Relaxed structures from a DFT study of Mo on Al's site in YAl3N4 (Cm)

They can include metastable forms and reference structures, such as a clean host or a free molecule. Learned potentials proposed many of the starting structures, and made any amorphous part.

A periodic cell (Al26MoN36Y9, charge -3), relaxed in r2SCAN:
72
Lattice="0 -9.8123 0 9.1326 0 5.0285 -8.6343 -4.9061 5.0669" pbc="T T T"
N 0.149 -4.904 1.222
N 0.136 -8.205 1.28
N 0.133 -1.601 1.277
N 2.843 -9.81 1.609
Al 1.829 -8.209 2.049
Al 1.826 -4.905 2.022
Al 1.827 -1.599 2.047
Al -1.351 -4.906 2.328
Al -1.357 -8.194 2.371
Al -1.358 -1.62 2.37
Al 4.518 -9.815 2.584
N -1.24 -6.535 3.264
N -1.238 -3.277 3.264
N -1.243 -9.813 3.413
N 4.618 -8.131 3.528
N 4.604 -4.908 3.496
N 4.616 -1.687 3.527
N -4.666 -9.813 3.936
N 7.084 -9.812 3.937
N 1.259 -8.195 3.882
N 1.25 -4.904 3.868
N 1.258 -1.612 3.88
N -4.414 -13.016 4.056
N -4.419 -6.61 4.054
Al 0.35 -6.571 4.296
Al 0.351 -3.239 4.297
Al 0.371 -9.811 4.418
Al -5.471 -11.488 4.479
Al 6.265 -8.176 4.46
Al -5.471 -8.14 4.479
Al 6.258 -4.906 4.459
Al 6.266 -1.637 4.458
Al -5.17 -4.907 4.754
Y -2.767 -9.82 5.019
Y 3.107 -11.512 5.122
Y 3.107 -8.121 5.122
Y 3.104 -4.91 5.142
Y -2.45 -6.533 5.175
Y -2.444 -3.288 5.178
N -0.103 -12.885 6.167
N -0.113 -6.746 6.161
N -2.658 -11.384 6.447
N 3.347 -9.817 6.361
N -2.66 -8.251 6.444
N -2.798 -4.912 6.444
N -5.846 -11.455 6.515
N 0.1 -9.814 6.511
N -5.848 -8.167 6.514
N 6.005 -8.19 6.484
N 3.383 -6.517 6.496
N 6.017 -4.907 6.467
N 3.384 -3.302 6.495
N 6.006 -1.624 6.481
Al -0.91 -11.395 7.099
Al 5.049 -9.814 7.099
Al -0.913 -8.233 7.096
Mo -0.445 -4.909 7.12
Al 5.106 -6.541 7.199
Al 5.106 -3.274 7.199
Al -4.124 -11.441 7.546
Al 1.914 -9.817 7.534
Al -4.125 -8.188 7.545
Al 1.912 -6.297 7.665
Al 1.91 -3.523 7.66
N 2.056 -11.482 8.467
N 2.056 -8.152 8.465
N 2.433 -4.909 8.861
N -1.468 -11.438 8.99
N -1.468 -8.187 8.988
Y 0.532 -4.901 9.925
Y 0.504 -11.489 10.009
Y 0.504 -8.131 10.005

A periodic cell (Al26MoN36Y9, charge -3, atomic moments summing to 1.7 μB), relaxed in r2SCAN:
72
Lattice="0 -9.8123 0 9.1326 0 5.0285 -8.6343 -4.9061 5.0669" pbc="T T T"
N 0.148 -4.826 1.222
N 0.145 -8.204 1.289
N 0.137 -1.595 1.268
N 2.84 -9.81 1.568
Al 1.825 -4.87 2.025
Al 1.842 -8.207 2.05
Al 1.826 -1.6 2.054
Al -1.339 -4.856 2.345
Al -1.365 -8.19 2.359
Al -1.333 -1.611 2.395
Al 4.498 -3.311 2.489
Al 4.54 -0.029 2.544
N -1.267 -6.516 3.209
N -1.195 -3.247 3.345
N -1.224 -9.79 3.417
N 4.63 -8.164 3.501
N 4.596 -4.943 3.512
N 4.633 -1.695 3.508
N 1.262 -11.409 3.897
N -4.65 -9.812 3.95
N 1.281 -8.175 3.88
N 1.242 -4.899 3.86
N 7.079 -9.797 4.015
N -4.527 -6.549 4.03
N 7.193 -6.536 3.969
N -4.397 -12.997 4.065
Al 0.313 -6.564 4.253
Al 0.379 -9.78 4.44
Al 0.39 -3.236 4.393
Al -5.482 -11.478 4.476
Al 6.273 -8.179 4.469
Al -5.462 -8.149 4.505
Al 6.25 -4.919 4.484
Al 6.275 -1.63 4.457
Al -5.247 -4.848 4.699
Y -2.743 -9.926 5.022
Y 3.134 -11.473 5.094
Y 3.136 -8.104 5.111
Y -2.532 -6.617 5.099
Y 3.084 -4.917 5.147
Y -2.435 -3.352 5.202
N -0.323 -6.875 5.997
N 0.133 -12.89 6.37
N 3.347 -9.797 6.37
N -2.732 -8.336 6.406
N -2.764 -5.013 6.413
N -2.603 -11.464 6.494
N -5.847 -11.442 6.504
N 0.098 -9.814 6.54
N -5.845 -8.156 6.533
N 5.998 -8.181 6.5
N 3.432 -6.512 6.488
N 6.028 -4.871 6.488
N 3.397 -3.271 6.46
N 6.018 -1.619 6.507
Mo -0.456 -5.217 7.036
Al 5.052 -9.802 7.11
Al -0.992 -8.275 7.083
Al -0.858 -11.428 7.152
Al 5.132 -6.522 7.194
Al 5.108 -3.25 7.195
Al -4.111 -11.46 7.55
Al 1.905 -9.789 7.537
Al 1.86 -3.367 7.524
Al 2.009 -6.279 7.703
N 2.031 -11.451 8.475
N 2.098 -8.146 8.486
N 2.342 -4.738 8.783
N -1.514 -8.21 8.978
Y 0.479 -8.095 9.942
Y 0.492 -4.895 9.936
Y 0.519 -11.445 10.072

A periodic cell (Al26MoN36Y9, charge -3, atomic moments summing to 3.2 μB), relaxed in r2SCAN:
72
Lattice="0 -9.8123 0 9.1326 0 5.0285 -8.6343 -4.9061 5.0669" pbc="T T T"
N 0.15 -4.801 1.238
N 0.143 -8.182 1.273
N 0.134 -1.599 1.276
Al 1.849 -8.208 2.015
Al 1.834 -4.86 2.024
Al 1.826 -1.61 2.036
Al -1.375 -8.168 2.344
Al -1.346 -4.847 2.346
Al -1.328 -1.609 2.411
Al 4.524 -3.312 2.491
Al 4.523 -0.04 2.519
N -1.255 -6.501 3.192
N -1.219 -9.769 3.402
N -1.189 -3.247 3.385
N 4.618 -8.178 3.49
N 4.614 -4.969 3.492
N 4.627 -1.695 3.502
N 1.313 -8.194 3.824
N 1.262 -11.398 3.874
N 1.281 -4.892 3.865
N -4.454 -13.025 4.048
N -4.596 -9.816 3.976
N 7.192 -6.564 3.974
N -4.54 -6.54 4.037
N 7.085 -3.349 3.955
N 7.029 -9.805 4.154
Al 0.348 -6.57 4.206
Al 0.392 -9.761 4.414
Al 0.417 -3.235 4.418
Al -5.462 -11.455 4.498
Al -5.437 -8.169 4.539
Al 6.249 -8.18 4.5
Al 6.254 -4.949 4.484
Al 6.268 -1.66 4.479
Al -5.338 -4.863 4.606
Y 3.12 -11.443 5.075
Y -2.687 -9.908 5.051
Y 3.119 -8.102 5.106
Y -2.499 -6.62 5.091
Y 3.127 -4.89 5.117
Y -2.516 -3.368 5.168
N -0.22 -6.887 5.91
N 0.267 -12.874 6.38
N 3.355 -9.786 6.379
N -2.701 -8.308 6.416
N -2.722 -5.02 6.447
N 3.415 -3.24 6.425
N -2.568 -11.497 6.475
N -5.83 -11.439 6.493
N -5.822 -8.16 6.54
N 5.96 -8.152 6.52
N 3.331 -6.491 6.496
N 5.996 -4.885 6.497
N 6.019 -1.632 6.547
N 0.109 -9.805 6.556
N -5.809 -4.907 6.557
Al -0.82 -11.451 7.149
Al 5.06 -9.803 7.126
Al -0.944 -8.178 7.097
Al 5.066 -6.517 7.199
Mo -0.655 -5.305 7.221
Al 5.106 -3.245 7.181
Al -4.091 -11.479 7.535
Al 1.904 -9.791 7.533
Al 1.913 -3.237 7.514
Al 1.917 -6.423 7.746
N 2.058 -11.421 8.503
N 2.129 -8.204 8.531
N 2.252 -4.734 8.629
Y 0.451 -8.073 9.925
Y 0.486 -4.904 9.945
Y 0.517 -11.413 10.079

A periodic cell (Al26MoN36Y9, charge -2, atomic moments summing to 0.8 μB), relaxed in r2SCAN:
72
Lattice="0 -9.8123 0 9.1326 0 5.0285 -8.6343 -4.9061 5.0669" pbc="T T T"
N 0.128 -8.206 1.276
N 0.168 -4.908 1.303
N 0.125 -1.606 1.276
Al 1.826 -8.201 2.038
Al 1.825 -1.611 2.037
Al 1.869 -4.907 2.054
Al -1.335 -8.179 2.425
Al -1.324 -4.908 2.411
Al -1.338 -1.633 2.423
Al 4.47 -9.813 2.596
N -1.232 -9.813 3.425
N -1.204 -6.543 3.37
N 4.697 -4.908 3.419
N -1.208 -3.271 3.367
N 4.583 -8.114 3.523
N 4.578 -1.701 3.525
N 1.259 -8.198 3.869
N 1.342 -4.906 3.908
N 1.257 -1.614 3.867
N -4.615 -9.811 3.987
N -4.534 -6.531 4.046
N -4.531 -3.284 4.049
N 6.926 -9.813 4.142
Al 0.388 -9.812 4.408
Al 0.407 -6.532 4.398
Al 0.406 -3.28 4.393
Al -5.466 -11.47 4.511
Al -5.469 -8.156 4.512
Al 6.217 -8.15 4.525
Al -5.469 -4.907 4.525
Al 6.31 -4.907 4.451
Al 6.215 -1.662 4.525
Y 3.081 -11.486 5.115
Y -2.696 -9.815 5.063
Y 3.087 -8.146 5.112
Y 3.242 -4.909 5.079
Y -2.549 -6.447 5.163
Y -2.538 -3.372 5.17
N 0.276 -12.866 6.345
N -2.566 -11.463 6.421
N 3.368 -9.815 6.395
N -2.569 -8.167 6.419
N 0.277 -6.754 6.353
N 3.409 -6.524 6.443
N 3.409 -3.296 6.447
N -5.818 -11.455 6.509
N 0.13 -9.811 6.524
N -5.819 -8.172 6.509
N -5.829 -4.907 6.54
N 6.041 -4.908 6.49
N 6.009 -8.16 6.562
N -2.696 -4.915 6.648
N 6.009 -1.654 6.559
Al -0.836 -11.435 7.133
Al 5.071 -9.813 7.14
Al -0.838 -8.188 7.134
Al 5.102 -6.533 7.192
Mo -0.691 -4.902 7.176
Al 5.102 -3.282 7.195
Al -4.074 -11.457 7.519
Al 1.914 -9.813 7.537
Al -4.075 -8.17 7.521
Al 1.884 -6.551 7.512
Al 1.88 -3.264 7.514
N 2.057 -11.446 8.508
N 2.053 -8.181 8.506
N 2.062 -4.91 8.473
N -1.456 -11.452 9.015
N -1.456 -8.173 9.015
Y 0.368 -4.905 9.939
Y 0.499 -11.468 10.055
Y 0.499 -8.159 10.058

A periodic cell (Al26MoN36Y9, charge -2, atomic moments summing to 2.4 μB), relaxed in r2SCAN:
72
Lattice="0 -9.8123 0 9.1326 0 5.0285 -8.6343 -4.9061 5.0669" pbc="T T T"
N 0.124 -8.224 1.27
N 0.181 -4.909 1.321
N 0.124 -1.589 1.267
Al 1.81 -8.2 2.058
Al 1.884 -4.906 2.068
Al 1.811 -1.609 2.058
Al -1.343 -8.195 2.414
Al -1.32 -4.91 2.418
Al -1.342 -1.622 2.411
Al 4.445 -9.813 2.589
N -1.201 -6.56 3.344
N -1.204 -3.257 3.344
N -1.243 -9.815 3.428
N 4.727 -4.907 3.403
N 4.594 -8.123 3.533
N 4.592 -1.69 3.533
N 1.229 -8.181 3.888
N 1.357 -4.904 3.919
N 1.227 -1.627 3.885
N -4.62 -9.814 3.985
N -4.55 -6.542 4.026
N -4.551 -3.272 4.025
N 6.988 -9.814 4.125
Al 0.372 -9.812 4.42
Al 0.373 -6.495 4.444
Al 0.372 -3.316 4.442
Al -5.47 -11.467 4.514
Al -5.469 -8.16 4.513
Al 6.235 -8.173 4.525
Al 6.328 -4.906 4.45
Al 6.232 -1.641 4.526
Al -5.438 -4.906 4.573
Y 3.066 -11.489 5.11
Y -2.701 -9.809 5.067
Y 3.071 -8.148 5.11
Y -2.576 -6.462 5.101
Y 3.268 -4.91 5.051
Y -2.576 -3.348 5.098
N 0.285 -12.872 6.418
N -2.559 -11.471 6.414
N 3.353 -9.819 6.399
N -2.559 -8.151 6.415
N 0.288 -6.752 6.424
N 3.413 -6.517 6.431
N 3.413 -3.306 6.432
N -5.816 -11.46 6.519
N 0.114 -9.812 6.538
N -5.817 -8.164 6.517
N 6.001 -8.166 6.55
N 6.047 -4.91 6.486
N 6.003 -1.649 6.549
N -5.848 -4.905 6.583
N -2.785 -4.902 6.566
Mo -0.778 -4.9 6.995
Al -0.835 -11.433 7.135
Al 5.061 -9.814 7.133
Al -0.834 -8.189 7.136
Al 5.103 -6.54 7.183
Al 5.104 -3.278 7.182
Al -4.062 -11.47 7.519
Al 1.903 -9.817 7.544
Al -4.062 -8.157 7.519
Al 1.923 -6.527 7.53
Al 1.921 -3.294 7.529
N 2.054 -11.456 8.515
N 2.054 -8.176 8.514
N 2.14 -4.911 8.544
N -1.439 -11.461 9.015
N -1.437 -8.163 9.016
Y 0.413 -4.901 9.93
Y 0.511 -11.457 10.078
Y 0.511 -8.175 10.079

A periodic cell (Al26MoN36Y9, atomic moments summing to 0.9 μB), relaxed in r2SCAN:
72
Lattice="0 -9.8123 0 9.1326 0 5.0285 -8.6343 -4.9061 5.0669" pbc="T T T"
N 0.139 -8.207 1.298
N 0.155 -4.909 1.336
N 0.137 -1.612 1.299
Al 1.843 -8.196 2.05
Al 1.843 -1.621 2.049
Al 1.864 -4.908 2.064
Al -1.338 -8.185 2.429
Al -1.342 -4.909 2.422
Al -1.339 -1.629 2.427
Al 4.534 -9.814 2.545
N -1.223 -9.814 3.423
N -1.221 -6.547 3.403
N 4.711 -4.909 3.411
N -1.223 -3.27 3.403
N 4.638 -8.136 3.466
N 4.635 -1.68 3.468
N 1.268 -8.188 3.907
N 1.31 -4.907 3.937
N 1.265 -1.627 3.906
N -4.623 -9.813 3.97
N 7.027 -9.816 4.002
N -4.597 -6.537 3.996
N -4.6 -3.28 3.996
Al 0.387 -9.814 4.43
Al 0.406 -6.547 4.384
Al 6.317 -4.909 4.45
Al 0.403 -3.269 4.382
Al -5.491 -11.451 4.501
Al -5.492 -8.177 4.502
Al 6.252 -8.154 4.483
Al -5.507 -4.91 4.505
Al 6.252 -1.664 4.483
Y -2.705 -9.813 5.042
Y 3.24 -4.912 5.047
Y 3.147 -11.465 5.067
Y 3.151 -8.168 5.066
Y -2.654 -6.487 5.096
Y -2.656 -3.328 5.095
N -2.569 -11.462 6.393
N 3.36 -9.816 6.385
N -2.571 -8.165 6.394
N 3.399 -6.538 6.399
N 3.399 -3.284 6.398
N 0.207 -12.958 6.458
N -5.822 -11.451 6.511
N 0.111 -9.813 6.515
N -5.822 -8.178 6.511
N 6.022 -8.176 6.513
N 0.205 -6.668 6.461
N -5.807 -4.909 6.528
N 6.038 -4.909 6.486
N 6.022 -1.641 6.512
N -2.614 -4.908 6.554
Al -0.87 -11.407 7.143
Al 5.065 -9.815 7.125
Al -0.871 -8.217 7.143
Al 5.095 -6.543 7.148
Mo -0.653 -4.903 7.096
Al 5.094 -3.275 7.148
Al -4.067 -11.45 7.502
Al 1.901 -9.815 7.516
Al -4.069 -8.179 7.504
Al 1.952 -6.569 7.525
Al 1.953 -3.248 7.526
N 2.034 -11.442 8.5
N 2.033 -8.188 8.499
N 2.014 -4.91 8.462
N -1.432 -11.453 9.005
N -1.434 -8.176 9.006
Y 0.406 -4.911 10.003
Y 0.508 -11.452 10.086
Y 0.507 -8.177 10.086

A periodic cell (Al26MoN36Y9, atomic moments summing to 2.5 μB), relaxed in r2SCAN:
72
Lattice="0 -9.8123 0 9.1326 0 5.0285 -8.6343 -4.9061 5.0669" pbc="T T T"
N 0.139 -8.18 1.322
N 0.155 -4.909 1.331
N 0.138 -1.637 1.321
Al 1.847 -8.181 2.059
Al 1.864 -4.907 2.065
Al 1.845 -1.635 2.058
Al -1.339 -8.178 2.444
Al -1.328 -4.909 2.437
Al -1.339 -1.639 2.445
Al 4.506 -9.814 2.529
N -1.22 -9.814 3.427
N -1.216 -6.546 3.423
N 4.719 -4.908 3.406
N -1.219 -3.272 3.424
N 4.656 -8.152 3.462
N 4.655 -1.662 3.463
N 1.285 -8.191 3.903
N 1.313 -4.907 3.927
N 1.282 -1.623 3.902
N -4.623 -9.814 3.973
N -4.619 -6.528 3.989
N -4.619 -3.288 3.989
N 7.072 -9.813 4.085
Al 0.402 -9.814 4.427
Al 0.416 -6.547 4.42
Al 6.324 -4.909 4.445
Al 0.415 -3.27 4.418
Al -5.502 -11.451 4.493
Al -5.502 -8.177 4.494
Al 6.267 -8.155 4.504
Al -5.536 -4.909 4.486
Al 6.266 -1.66 4.505
Y -2.7 -9.813 5.046
Y 9.077 -9.813 5.019
Y 3.235 -4.912 5.035
Y 3.157 -11.465 5.065
Y 3.162 -8.169 5.066
Y -2.679 -6.498 5.075
Y -2.68 -3.318 5.076
N 0.227 -12.931 6.412
N -2.563 -11.472 6.385
N 3.364 -9.818 6.386
N -2.564 -8.156 6.385
N 0.226 -6.698 6.414
N 3.398 -6.531 6.394
N 3.398 -3.291 6.394
N -5.813 -11.45 6.51
N 0.114 -9.813 6.504
N -5.812 -8.177 6.51
N 6.019 -8.165 6.53
N -5.82 -4.908 6.517
N -2.623 -4.909 6.538
N 6.047 -4.909 6.489
N 6.021 -1.652 6.529
Al -0.852 -11.42 7.126
Al 5.067 -9.815 7.13
Al -0.853 -8.207 7.127
Al 5.088 -6.534 7.143
Mo -0.741 -4.907 7.115
Al 5.088 -3.283 7.143
Al -4.055 -11.453 7.503
Al 1.893 -9.815 7.503
Al -4.055 -8.174 7.503
Al 1.923 -6.572 7.49
Al 1.924 -3.247 7.49
N 1.956 -4.91 8.447
N 2.025 -11.446 8.489
N 2.024 -8.184 8.488
N -1.433 -11.457 8.999
N -1.434 -8.17 9
Y 0.504 -11.454 10.082
Y 0.503 -8.178 10.082

A periodic cell (Al26MoN36Y9, charge +2, atomic moments summing to 0.9 μB), relaxed in r2SCAN:
72
Lattice="0 -9.8123 0 9.1326 0 5.0285 -8.6343 -4.9061 5.0669" pbc="T T T"
Y 0.013 -9.819 0.054
N 0.156 -8.168 1.355
N 0.14 -4.91 1.355
N 0.154 -1.654 1.357
Al 1.868 -8.169 2.075
Al 1.86 -4.907 2.063
Al 1.867 -1.647 2.076
Al -1.347 -8.185 2.443
Al -1.36 -4.908 2.432
Al -1.347 -1.631 2.445
N -1.214 -9.814 3.423
N 4.709 -8.173 3.417
N -1.249 -6.548 3.436
N 4.712 -4.907 3.416
N -1.247 -3.271 3.439
N 4.709 -1.641 3.423
N 1.289 -8.178 3.943
N 1.277 -4.906 3.941
N 1.288 -1.634 3.943
N -4.631 -9.811 3.96
N 7.191 -9.808 3.975
N -4.644 -6.535 3.966
N -4.641 -3.277 3.967
Al 0.406 -6.552 4.341
Al 0.407 -3.262 4.346
Al 0.395 -9.813 4.447
Al -5.512 -11.435 4.494
Al -5.512 -8.191 4.497
Al 6.289 -8.133 4.482
Al -5.522 -4.905 4.491
Al 6.31 -4.908 4.466
Al 6.292 -1.679 4.484
Y -2.708 -9.813 5.027
Y 3.211 -8.175 5.04
Y 3.214 -4.908 5.028
Y 3.208 -1.64 5.043
Y -8.628 -11.445 5.069
Y -8.63 -8.186 5.068
Y -2.72 -6.523 5.058
Y -2.72 -3.289 5.06
N -2.571 -11.463 6.375
N 3.353 -9.813 6.377
N -2.574 -8.162 6.373
N 3.379 -6.538 6.377
N 3.379 -3.278 6.378
N 0.115 -13.038 6.531
N -5.813 -11.445 6.518
N 0.097 -9.812 6.514
N -5.813 -8.182 6.52
N 6.027 -8.178 6.485
N 0.098 -6.589 6.52
N -5.783 -4.909 6.518
N -2.45 -4.908 6.519
N 6.028 -4.906 6.492
N 6.029 -1.635 6.485
Al 5.056 -9.812 7.12
Al 5.081 -6.537 7.121
Al 5.08 -3.276 7.122
Al -0.899 -11.383 7.16
Al -0.904 -8.245 7.161
Mo -0.66 -4.912 7.175
Al -4.056 -11.44 7.496
Al 1.885 -9.812 7.496
Al -4.056 -8.185 7.498
Al 2.002 -6.566 7.562
Al -4.071 -4.909 7.568
Al 1.992 -3.244 7.555
N 2.011 -11.436 8.491
N 2.01 -8.188 8.491
N 1.965 -4.905 8.474
N -1.433 -11.442 9.011
N -1.435 -8.182 9.011

A periodic cell (Al26MoN36Y9, charge +2, atomic moments summing to 0.9 μB), relaxed in r2SCAN:
72
Lattice="0 -9.8123 0 9.1326 0 5.0285 -8.6343 -4.9061 5.0669" pbc="T T T"
Y 0.008 -0.024 0.008
N 0.166 -8.196 1.323
N 0.159 -4.963 1.324
N 0.171 -1.657 1.332
Al 1.858 -8.2 2.088
Al 1.852 -4.935 2.077
Al 1.858 -1.683 2.092
Al -1.324 -8.213 2.428
Al -1.331 -4.97 2.408
Al -1.324 -1.638 2.422
Al 4.529 -0.031 2.529
N -1.196 -9.836 3.414
N 4.698 -8.197 3.449
N -1.216 -6.589 3.427
N -1.312 -3.305 3.356
N 4.692 -4.932 3.454
N 4.677 -1.671 3.461
N 1.298 -8.216 3.947
N 1.25 -4.925 3.931
N 1.25 -1.687 3.941
N -4.59 -9.819 3.979
N -4.588 -6.595 3.997
N -4.733 -3.318 3.961
Al 0.327 -3.304 4.319
Al 0.399 -9.85 4.447
Al 0.418 -6.586 4.368
Al -5.496 -8.219 4.509
Al 6.287 -8.161 4.482
Al 6.311 -4.946 4.457
Al 6.282 -1.709 4.475
Al -5.471 -11.372 4.616
Al -5.484 -5.045 4.618
Y -2.671 -9.795 5.032
Y -8.619 -8.213 5.073
Y 3.211 -8.204 5.07
Y -2.666 -6.58 5.065
Y 3.176 -4.931 5.054
Y -2.732 -3.299 5.054
Y 3.158 -1.694 5.074
N -0.252 -3.287 6.26
N -2.655 -11.453 6.354
N 3.371 -9.858 6.391
N -2.559 -8.184 6.425
N 3.397 -6.559 6.4
N 3.534 -3.319 6.372
N 0.099 -9.858 6.522
N -5.814 -8.213 6.528
N 6.042 -8.211 6.484
N 0.142 -6.588 6.522
N 6.083 -4.975 6.477
N -2.587 -4.94 6.486
N 6.078 -1.64 6.475
N -5.811 -11.468 6.562
N -5.791 -4.95 6.567
Al -0.961 -11.419 7.111
Al 5.078 -9.845 7.121
Al 5.101 -6.573 7.13
Mo -0.766 -4.878 7.113
Al 5.246 -3.314 7.062
Al -0.872 -8.253 7.178
Al -4.076 -11.46 7.533
Al 1.908 -9.857 7.515
Al -4.061 -8.212 7.523
Al 1.985 -6.588 7.555
Al 2.678 -3.3 7.941
N 2.106 -11.455 8.542
N 2.026 -8.22 8.494
N 2.067 -4.964 8.545
N -1.441 -11.483 8.968
N -1.428 -8.212 9.025
N -1.461 -4.938 8.995
Y 0.507 -11.484 10.045

A periodic cell (Al26MoN36Y9, charge +3), relaxed in r2SCAN:
72
Lattice="0 -9.8123 0 9.1326 0 5.0285 -8.6343 -4.9061 5.0669" pbc="T T T"
Y 0.041 -0.037 0.048
N 0.172 -8.193 1.333
N 0.16 -4.962 1.331
N 0.168 -1.68 1.348
Al 1.861 -8.191 2.096
Al 1.856 -4.933 2.078
Al 1.852 -1.701 2.103
Al -1.327 -8.214 2.424
Al -1.334 -4.963 2.408
Al -1.326 -1.643 2.434
Al 4.5 -0.052 2.52
N -1.193 -9.833 3.409
N 4.728 -8.225 3.416
N -1.23 -6.59 3.419
N -1.317 -3.304 3.384
N 4.698 -4.941 3.451
N 4.706 -1.663 3.457
N 1.244 -4.923 3.931
N -4.587 -9.811 3.974
N 1.299 -8.207 3.957
N -4.607 -6.588 3.98
N -4.735 -3.31 3.957
N 1.249 -1.693 3.957
Al 0.41 -6.576 4.335
Al 0.328 -3.308 4.331
Al 0.401 -9.846 4.45
Al -5.5 -8.22 4.508
Al 6.288 -8.124 4.488
Al 6.311 -4.941 4.465
Al 6.287 -1.733 4.494
Al -5.474 -11.363 4.612
Al -5.486 -5.033 4.61
Y -2.666 -9.821 5.028
Y -2.686 -6.615 5.03
Y 3.168 -4.918 5.046
Y -8.618 -8.223 5.071
Y 3.225 -8.2 5.056
Y -2.748 -3.308 5.051
Y 3.168 -1.681 5.074
N -0.24 -3.346 6.329
N -2.632 -11.477 6.354
N 3.368 -9.844 6.385
N -2.565 -8.197 6.409
N 3.391 -6.55 6.384
N 3.53 -3.307 6.37
N 0.096 -9.857 6.523
N -5.809 -8.212 6.532
N 6.042 -8.204 6.467
N 0.061 -6.54 6.511
N -2.549 -4.986 6.486
N 6.08 -4.964 6.478
N 6.084 -1.631 6.467
N -5.806 -11.469 6.562
N -5.797 -4.957 6.562
Al -0.95 -11.418 7.127
Al 5.074 -9.835 7.117
Al 5.098 -6.561 7.115
Mo -0.826 -4.921 7.135
Al 5.239 -3.308 7.062
Al -0.893 -8.275 7.18
Al -4.068 -11.462 7.521
Al 1.905 -9.848 7.508
Al -4.057 -8.222 7.52
Al 2.039 -6.57 7.593
Al 2.668 -3.283 7.934
N 2.103 -11.441 8.541
N 2.019 -8.21 8.489
N 2.059 -4.945 8.554
N -1.437 -11.47 8.976
N -1.427 -8.209 9.021
N -1.401 -4.9 8.961
Y 0.513 -11.48 10.05

A periodic cell (Al26MoN36Y9, charge +1, atomic moments summing to 1.7 μB), relaxed in r2SCAN:
72
Lattice="0 -9.8123 0 9.1326 0 5.0285 -8.6343 -4.9061 5.0669" pbc="T T T"
N 0.159 -8.221 1.296
N 0.161 -4.973 1.314
N 0.164 -1.645 1.308
Al 1.852 -8.218 2.073
Al 1.848 -4.936 2.079
Al 1.85 -1.672 2.079
Al -1.321 -8.216 2.421
Al -1.323 -4.974 2.409
Al -1.32 -1.639 2.417
Al 4.541 -0.032 2.534
N -1.303 -3.309 3.342
N -1.198 -9.838 3.416
N -1.206 -6.593 3.421
N 4.668 -8.179 3.456
N 4.684 -4.925 3.46
N 4.651 -1.677 3.484
N 1.295 -8.224 3.927
N 1.255 -4.924 3.93
N 1.246 -1.682 3.92
N -4.589 -9.818 3.985
N 7.098 -9.823 3.978
N -4.577 -6.6 4.005
N -4.722 -3.315 3.969
Al 0.322 -3.297 4.349
Al 0.4 -9.851 4.439
Al 0.422 -6.593 4.388
Al -5.495 -8.215 4.51
Al 6.268 -8.165 4.481
Al 6.312 -4.94 4.453
Al 6.271 -1.685 4.483
Al -5.465 -11.377 4.62
Al -5.475 -5.045 4.624
Y -2.669 -9.783 5.041
Y -8.62 -8.218 5.073
Y 3.191 -8.209 5.073
Y -2.654 -6.564 5.077
Y 3.173 -4.932 5.064
Y -2.702 -3.287 5.071
Y 3.134 -1.703 5.084
N -0.195 -3.232 6.249
N -2.661 -11.43 6.366
N 3.373 -9.863 6.394
N -2.56 -8.176 6.438
N 3.406 -6.564 6.402
N 3.548 -3.322 6.38
N 0.106 -9.856 6.518
N -5.817 -8.212 6.527
N 6.036 -8.207 6.499
N 0.196 -6.645 6.474
N 6.087 -4.975 6.478
N -2.619 -4.931 6.479
N 6.075 -1.64 6.492
N -5.819 -11.469 6.56
N -5.791 -4.953 6.57
Al -0.942 -11.441 7.096
Al 5.081 -9.844 7.126
Al 5.106 -6.575 7.138
Mo -0.74 -4.893 7.118
Al 5.255 -3.314 7.078
Al -0.855 -8.242 7.167
Al -4.085 -11.455 7.536
Al 1.909 -9.859 7.518
Al -4.065 -8.203 7.533
Al 1.963 -6.594 7.532
Al 2.675 -3.308 7.941
N 2.115 -11.456 8.546
N 2.028 -8.222 8.497
N 2.096 -4.977 8.543
N -1.446 -11.48 8.967
N -1.427 -8.199 9.024
Y 0.503 -11.496 10.036
Y 0.466 -4.941 10.038

A periodic cell (Al26MoN36Y9, atomic moments summing to 0.9 μB), relaxed in r2SCAN:
72
Lattice="0 -9.8123 0 9.1326 0 5.0285 -8.6343 -4.9061 5.0669" pbc="T T T"
N 0.146 -8.242 1.254
N 0.173 -4.978 1.297
N 0.155 -1.607 1.266
Al 1.83 -8.227 2.058
Al 1.855 -4.939 2.072
Al 1.834 -1.65 2.062
Al -1.318 -8.223 2.404
Al -1.318 -4.985 2.387
Al -1.319 -1.631 2.39
Al 4.499 -9.826 2.596
N -1.296 -3.309 3.288
N -1.207 -9.842 3.412
N -1.198 -6.6 3.387
N 4.614 -8.139 3.507
N 4.684 -4.916 3.451
N 4.599 -1.697 3.516
N 1.272 -8.225 3.908
N 1.276 -4.922 3.922
N 1.23 -1.68 3.896
N -4.58 -9.822 3.989
N 7.007 -9.846 3.962
N -4.516 -6.605 4.038
N -4.691 -3.314 3.982
Al 0.314 -3.305 4.315
Al 0.389 -9.853 4.425
Al 0.412 -6.581 4.392
Al 6.312 -4.945 4.445
Al -5.464 -8.206 4.522
Al 6.242 -8.186 4.478
Al 6.243 -1.682 4.481
Al -5.44 -11.386 4.625
Al -5.43 -5.055 4.663
Y -2.666 -9.75 5.047
Y -8.615 -8.207 5.072
Y 3.142 -8.206 5.105
Y -2.568 -6.49 5.136
Y 3.195 -4.95 5.071
Y -2.65 -3.298 5.08
Y 3.088 -1.726 5.108
N -0.204 -3.201 6.195
N -2.678 -11.415 6.362
N 3.377 -9.877 6.397
N 3.43 -6.568 6.429
N 3.558 -3.343 6.394
N 0.114 -9.86 6.527
N -5.824 -8.207 6.521
N 6.038 -8.219 6.508
N -2.553 -8.148 6.456
N 0.254 -6.683 6.479
N 6.091 -4.984 6.468
N -2.722 -4.868 6.545
N 6.067 -1.645 6.498
N -5.824 -11.472 6.555
N -5.803 -4.947 6.596
Mo -0.742 -4.885 7.011
Al -0.953 -11.445 7.089
Al 5.087 -9.85 7.126
Al 5.272 -3.319 7.09
Al -0.84 -8.232 7.174
Al 5.13 -6.587 7.164
Al -4.096 -11.454 7.54
Al 1.926 -9.868 7.538
Al -4.075 -8.188 7.535
Al 1.978 -6.597 7.551
Al 2.709 -3.336 7.968
N 2.055 -8.233 8.513
N 2.137 -11.474 8.551
N 2.159 -5.001 8.579
N -1.457 -11.491 8.961
N -1.426 -8.203 9.032
Y 0.405 -4.932 9.931
Y 0.501 -11.501 10.019
